Relaxed structures: Pt(001) on SnO2(110) (rutile structure)

The metal film is strained to fit the substrate, and the learned potential PET-MAD placed it. DFT then relaxed the substrate's upper half and the film's two nearest planes, with the rest of the film rigid.

The substrate's slab alone (48 O and 24 Sn atoms), relaxed in r2SCAN+rVV10:
72
Lattice="0 -6.3949 0 13.4236 -3.1974 0 0 0 27.903" pbc="T T F"
O 3.355 -6.395 5.5
O 10.067 -6.395 5.5
O 3.355 -3.197 5.5
O 10.067 -3.197 5.5
O 7.956 -7.994 6.657
Sn 10.068 -7.994 6.673
O 12.179 -7.994 6.657
O 1.244 -4.796 6.657
Sn 3.356 -4.796 6.673
O 5.467 -4.796 6.657
O 7.956 -4.796 6.657
Sn 10.068 -4.796 6.673
O 12.179 -4.796 6.657
O 1.244 -1.599 6.657
Sn 3.356 -1.599 6.673
O 5.467 -1.599 6.657
Sn 6.712 -6.395 6.886
Sn 0 -3.198 6.886
Sn 6.712 -3.198 6.886
Sn 0 0 6.886
O 3.356 -6.395 8.12
O 10.068 -6.395 8.12
O 3.356 -3.198 8.12
O 10.068 -3.198 8.12
O 6.712 -6.395 8.879
O 0 -3.197 8.879
O 6.712 -3.197 8.879
O 0 0 8.879
O 8.764 -7.994 10.178
O 11.371 -7.994 10.178
Sn 3.356 -6.395 10.178
Sn 10.068 -6.395 10.178
Sn 0 -4.796 10.178
O 2.052 -4.796 10.178
O 4.66 -4.796 10.178
Sn 6.712 -4.796 10.178
O 8.764 -4.796 10.178
O 11.371 -4.796 10.178
Sn 3.356 -3.197 10.178
Sn 10.068 -3.197 10.178
Sn 0 -1.599 10.178
O 2.052 -1.599 10.178
O 4.66 -1.599 10.178
Sn 6.712 -1.599 10.178
O 6.712 -6.395 11.476
O 0 -3.197 11.476
O 6.712 -3.197 11.476
O 0 0 11.476
O 3.355 -6.395 12.235
O 10.066 -6.395 12.235
O 3.355 -3.197 12.235
O 10.066 -3.197 12.235
Sn 6.71 -6.395 13.468
Sn -0.001 -3.198 13.468
Sn 6.71 -3.197 13.468
Sn -0.001 0 13.468
O 7.955 -7.994 13.698
Sn 10.066 -7.994 13.682
O 12.178 -7.994 13.697
O 1.243 -4.796 13.698
Sn 3.355 -4.796 13.682
O 5.466 -4.796 13.697
O 7.955 -4.796 13.698
Sn 10.066 -4.796 13.682
O 12.178 -4.796 13.697
O 1.243 -1.599 13.698
Sn 3.355 -1.599 13.682
O 5.466 -1.599 13.697
O 3.355 -6.395 14.854
O 10.067 -6.395 14.854
O 3.355 -3.197 14.854
O 10.067 -3.197 14.854

The strained film alone (44 Pt atoms), relaxed in r2SCAN+rVV10:
44
Lattice="0 -6.3949 0 13.4236 -3.1974 0 0 0 27.903" pbc="T T F"
Pt 11.508 -8.866 17.273
Pt 7.848 -7.412 17.273
Pt 10.288 -6.25 17.273
Pt 4.187 -5.959 17.273
Pt 12.729 -5.087 17.273
Pt 6.627 -4.796 17.273
Pt 0.526 -4.506 17.273
Pt 9.068 -3.634 17.273
Pt 2.966 -3.343 17.273
Pt 5.407 -2.18 17.273
Pt 1.746 -0.727 17.273
Pt 9.678 -8.137 19.156
Pt 12.119 -6.975 19.156
Pt 6.018 -6.684 19.156
Pt 8.458 -5.521 19.156
Pt 2.357 -5.231 19.156
Pt 10.899 -4.359 19.156
Pt 4.797 -4.068 19.156
Pt 13.339 -3.196 19.156
Pt 7.238 -2.905 19.156
Pt 1.136 -2.615 19.156
Pt 3.577 -1.452 19.156
Pt 11.51 -8.861 21.064
Pt 7.849 -7.408 21.064
Pt 10.29 -6.245 21.064
Pt 4.188 -5.954 21.064
Pt 12.731 -5.082 21.064
Pt 6.629 -4.792 21.064
Pt 0.527 -4.501 21.064
Pt 9.07 -3.629 21.064
Pt 2.968 -3.338 21.064
Pt 5.409 -2.176 21.064
Pt 1.748 -0.722 21.064
Pt 9.68 -8.134 23.027
Pt 12.12 -6.972 23.027
Pt 6.019 -6.681 23.027
Pt 8.46 -5.518 23.027
Pt 2.358 -5.228 23.027
Pt 10.9 -4.356 23.027
Pt 4.799 -4.065 23.027
Pt 13.341 -3.193 23.027
Pt 7.239 -2.902 23.027
Pt 1.138 -2.612 23.027
Pt 3.578 -1.449 23.027
